Relaxed structures: Fm-3m CaSe(100) on F-43m CdS(100)

2 cells of CaSe(100) on 2 of CdS(100), with [010] along [001]; the film is strained by −1.0% and −1.0% in the plane and +0.6% along its normal. The learned potential PET-MAD placed the film on the substrate, for up to three pairs of terminations. DFT then relaxed up to 6 Å on each side of the interface, with the rest of the substrate held and the rest of the film rigid, and the same atoms of each slab alone.

The interface (14 Ca, 16 Cd, 16 S and 14 Se atoms), relaxed in r2SCAN+rVV10:
60
Lattice="4.1451 4.1451 0 -4.1451 4.1451 0 0 0 56" pbc="T T F"
Cd 0.002 8.282 7.291
S -1.817 4.143 7.492
S 1.823 4.144 7.495
Cd -2.072 2.071 8.985
Cd -2.072 6.214 8.982
S 0.001 2.061 10.468
S 0 6.23 10.467
Cd 0 0 11.917
Cd 0 4.145 11.917
S -2.072 4.145 13.383
S 2.072 4.145 13.383
Cd -2.072 2.072 14.848
Cd 2.073 2.073 14.848
S 0 2.072 16.314
S 0 6.218 16.314
Cd 0 0 17.779
Cd 0 4.145 17.779
S -2.072 4.145 19.245
S 2.072 4.145 19.245
Cd -2.072 2.072 20.71
Cd 2.072 2.072 20.71
S 0 2.072 22.176
S 0 6.218 22.176
Cd 0 0 23.642
Cd 0 4.145 23.642
S -2.06 4.145 25.093
S 2.06 4.146 25.092
Cd 2.071 2.073 26.56
Cd 2.071 6.217 26.561
S -0.001 1.815 28.011
S -0.001 6.481 28.01
Cd -0.006 4.148 28.62
Se -1.941 4.148 30.84
Se 1.944 4.149 30.84
Ca 0.002 1.917 30.896
Ca 0.002 6.379 30.896
Se 0.004 2.034 33.833
Ca -2.024 4.149 33.826
Ca 2.031 4.15 33.825
Se 0.003 6.265 33.832
Ca 0.004 2.077 36.79
Se -2.068 4.15 36.79
Se 2.077 4.15 36.79
Ca 0.004 6.222 36.79
Se 0.004 2.077 39.767
Ca -2.068 4.15 39.767
Ca 2.077 4.15 39.767
Se 0.004 6.222 39.767
Ca 0.004 2.077 42.744
Se -2.068 4.15 42.744
Se 2.077 4.15 42.744
Ca 0.004 6.222 42.744
Se 0.004 2.077 45.692
Ca -2.065 4.152 45.73
Ca 2.08 4.152 45.73
Se 0.004 6.222 45.692
Ca 0.005 2.077 48.597
Ca 0.005 6.222 48.597
Se -2.067 4.149 48.713
Se 2.078 4.149 48.713

The strained slab of Fm-3m CaSe(100) alone (14 Ca and 14 Se atoms), relaxed in r2SCAN+rVV10:
28
Lattice="4.1451 4.1451 0 -4.1451 4.1451 0 0 0 32" pbc="T T F"
Se -2.066 4.151 7.057
Se 2.08 4.151 7.056
Ca 0.005 2.077 7.173
Ca 0.009 6.223 7.169
Ca -2.067 4.151 10.033
Ca 2.077 4.152 10.035
Se 0.005 2.079 10.076
Se 0.005 6.224 10.075
Ca 0.007 2.08 13.021
Se -2.065 4.153 13.021
Se 2.08 4.153 13.021
Ca 0.007 6.226 13.021
Se 0.007 2.08 15.998
Ca -2.065 4.153 15.998
Ca 2.08 4.153 15.998
Se 0.007 6.226 15.998
Ca 0.007 2.08 18.975
Se -2.065 4.153 18.975
Se 2.08 4.153 18.975
Ca 0.007 6.226 18.975
Se 0.007 2.08 21.922
Se 0.007 6.226 21.922
Ca -2.062 4.155 21.961
Ca 2.083 4.155 21.961
Ca 0.008 2.08 24.828
Ca 0.008 6.225 24.828
Se -2.064 4.152 24.944
Se 2.081 4.152 24.944

The interface (14 Ca, 16 Cd, 16 S and 14 Se atoms), relaxed in r2SCAN+rVV10:
60
Lattice="4.1451 4.1451 0 -4.1451 4.1451 0 0 0 57.6" pbc="T T F"
S 1.972 4.136 6.584
Cd 2.097 2.537 8.342
Cd 2.101 5.748 8.331
S 0.008 2.068 9.745
S 0.016 6.221 9.742
Cd -4.126 4.144 11.219
Cd -0.021 4.146 11.214
S -2.072 4.145 12.672
S 2.072 4.145 12.672
Cd -2.072 2.072 14.137
Cd 2.073 2.073 14.137
S 0 2.072 15.603
S 0 6.218 15.603
Cd 0 0 17.068
Cd 0 4.145 17.068
S -2.072 4.145 18.534
S 2.072 4.145 18.534
Cd -2.072 2.072 19.999
Cd 2.072 2.072 19.999
S 0 2.072 21.465
S 0 6.218 21.465
Cd 0 0 22.93
Cd 0 4.145 22.93
S -2.072 4.145 24.396
S 2.072 4.145 24.396
Cd 2.071 6.212 25.838
Cd 2.072 2.096 25.893
S -0.032 1.968 27.343
S 0.03 6.112 27.343
Cd -3.716 3.933 28.792
Cd -0.433 3.932 28.793
S -2.075 4.886 30.259
Se -0.022 2.12 33.01
Se 0.004 6.266 33.011
Ca -2.081 4.187 33.073
Ca 2.063 4.181 33.193
Ca -0.012 2.115 36.016
Se -2.081 4.191 36.038
Ca -0.005 6.26 36.016
Se 2.064 4.184 36.059
Se -0.009 2.114 38.998
Ca -2.081 4.187 38.998
Ca 2.064 4.187 38.998
Se -0.009 6.259 38.998
Ca -0.009 2.114 41.975
Se -2.081 4.187 41.975
Se 2.064 4.187 41.975
Ca -0.009 6.259 41.975
Se -0.009 2.114 44.951
Ca -2.081 4.187 44.951
Ca 2.064 4.187 44.951
Se -0.009 6.259 44.951
Ca -0.006 2.116 47.937
Se -2.082 4.187 47.899
Se 2.063 4.187 47.899
Ca -0.006 6.261 47.937
Ca -2.08 4.186 50.805
Ca 2.065 4.186 50.805
Se -0.008 2.114 50.921
Se -0.008 6.259 50.921
